Relaxed surfaces of CuC2N3 (Cmcm)

Miller indices refer to the conventional cell with roughly a = 3.5 Å, b = 5.9 Å, c = 15.8 Å. A slab's termination, or an adsorbate's site, needn't be the most stable one. Unless it was free, the lattice is the bulk crystal's, which may come from another functional.

A (110) slab (12 C, 6 Cu and 18 N atoms), relaxed in r2SCAN+rVV10:
36
Lattice="3.35 0 0 0 15.6106 0 0 0 21.6239" pbc="T T F"
N 1.756 3.903 7.792
N 1.626 11.708 7.762
C 2.322 2.757 7.898
C 2.322 5.049 7.898
C 1.062 10.563 7.881
C 1.062 12.853 7.881
N 2.683 1.651 7.979
N 2.683 6.155 7.979
N 0.7 9.457 7.971
N 0.7 13.959 7.971
Cu 0.016 -0.001 8.121
Cu 0.016 7.807 8.121
Cu 1.696 0 10.812
N 1.004 1.655 10.816
C 0.631 2.758 10.82
N 0.05 3.903 10.827
C 0.631 5.047 10.82
N 1.004 6.151 10.816
Cu 1.696 7.805 10.812
N 2.387 9.46 10.808
C 2.76 10.564 10.804
N 3.341 11.708 10.797
C 2.76 12.852 10.804
N 2.387 13.956 10.808
Cu 0.025 0.001 13.503
Cu 0.025 7.804 13.503
N 0.708 9.456 13.645
N 0.708 13.96 13.645
N 2.691 1.652 13.653
C 2.329 2.757 13.743
C 2.329 5.048 13.743
N 2.691 6.153 13.653
C 1.069 10.562 13.726
C 1.069 12.854 13.726
N 1.635 11.708 13.832
N 1.765 3.903 13.862

A (110) slab (24 C, 12 Cu and 36 N atoms), relaxed in HSE06+D4 with the first 38 atoms held:
72
Lattice="6.7 0 0 0 15.6106 0 0 0 21.6239" pbc="T T F"
N 1.756 3.903 6.542
N 5.106 3.903 6.542
N 1.626 11.708 6.512
N 4.976 11.708 6.512
C 2.322 2.757 6.648
C 5.672 2.757 6.648
C 2.322 5.049 6.648
C 5.672 5.049 6.648
C 1.062 10.563 6.631
C 4.412 10.563 6.631
C 1.062 12.853 6.631
C 4.412 12.853 6.631
N 2.683 1.651 6.729
N 6.033 1.651 6.729
N 2.683 6.155 6.729
N 6.033 6.155 6.729
N 0.7 9.457 6.721
N 4.05 9.457 6.721
N 0.7 13.959 6.721
N 4.05 13.959 6.721
Cu 0.016 -0.001 6.871
Cu 3.366 -0.001 6.871
Cu 0.016 7.807 6.871
Cu 3.366 7.807 6.871
N 3.341 11.708 9.547
N 6.691 11.708 9.547
Cu 1.696 0 9.562
Cu 5.046 0 9.562
Cu 1.696 7.805 9.562
Cu 5.046 7.805 9.562
N 2.387 9.46 9.558
N 5.737 9.46 9.558
C 2.76 10.564 9.554
C 6.11 10.564 9.554
C 2.76 12.852 9.554
C 6.11 12.852 9.554
N 2.387 13.956 9.558
N 5.737 13.956 9.558
N 0.999 1.669 9.663
N 4.349 1.669 9.663
C 0.616 2.761 9.702
C 3.966 2.761 9.702
C 0.616 5.044 9.702
C 3.966 5.044 9.702
N 0.999 6.136 9.663
N 4.349 6.136 9.663
N 0.038 3.903 9.751
N 3.388 3.903 9.751
Cu 0.022 0.004 12.577
Cu 3.372 0.004 12.577
Cu 0.022 7.801 12.577
Cu 3.372 7.801 12.577
N 0.718 9.471 12.587
N 4.068 9.471 12.587
C 1.097 10.565 12.611
C 4.447 10.565 12.611
N 1.673 11.708 12.637
N 5.023 11.708 12.637
C 1.097 12.851 12.611
C 4.447 12.851 12.611
N 0.718 13.945 12.587
N 4.068 13.945 12.587
N 2.675 1.669 12.701
N 6.025 1.669 12.701
N 2.675 6.137 12.701
N 6.025 6.137 12.701
C 2.297 2.761 12.78
C 5.647 2.761 12.78
C 2.297 5.044 12.78
C 5.647 5.044 12.78
N 1.727 3.903 12.881
N 5.077 3.903 12.881
